Relaxed surfaces of Hf4C3 (C2/c)

Miller indices refer to the conventional cell with roughly a = 6.5 Å, b = 13.1 Å, c = 5.7 Å, beta = 125.3°. A slab's termination, or an adsorbate's site, needn't be the most stable one. Unless it was free, the lattice is the bulk crystal's, which may come from another functional.

A (001) slab with C added as an adsorbate (C13Hf16), relaxed in RPBE with the first 14 atoms held:
29
Lattice="6.6017 0 0 -3.3008 6.6214 0 0 0 22.2361" pbc="T T F"
C 0.802 0.806 6.342
C 0.832 4.139 6.328
C 4.114 4.157 6.29
Hf 2.552 5.721 6.365
Hf -0.777 2.534 6.458
Hf 2.418 2.569 6.454
Hf -0.875 5.723 6.485
Hf 0.856 0.879 8.606
C -0.825 2.471 8.681
C 2.475 2.475 8.675
Hf 0.786 4.093 8.726
Hf 4.166 4.091 8.731
C -0.827 5.802 8.695
Hf 4.074 0.888 8.772
C 4.133 0.819 11.038
Hf -0.861 2.511 11.011
Hf 2.514 2.544 11.018
Hf -0.786 5.738 11.005
C 0.83 4.149 11.062
C 4.12 4.138 11.055
Hf 2.439 5.744 11.122
Hf 4.113 0.836 13.264
Hf 0.814 4.108 13.296
Hf 4.146 4.14 13.295
C 2.496 5.805 13.339
Hf 0.838 0.831 13.435
C -0.803 2.471 13.403
C 2.464 2.462 13.397
C -0.843 5.807 13.41
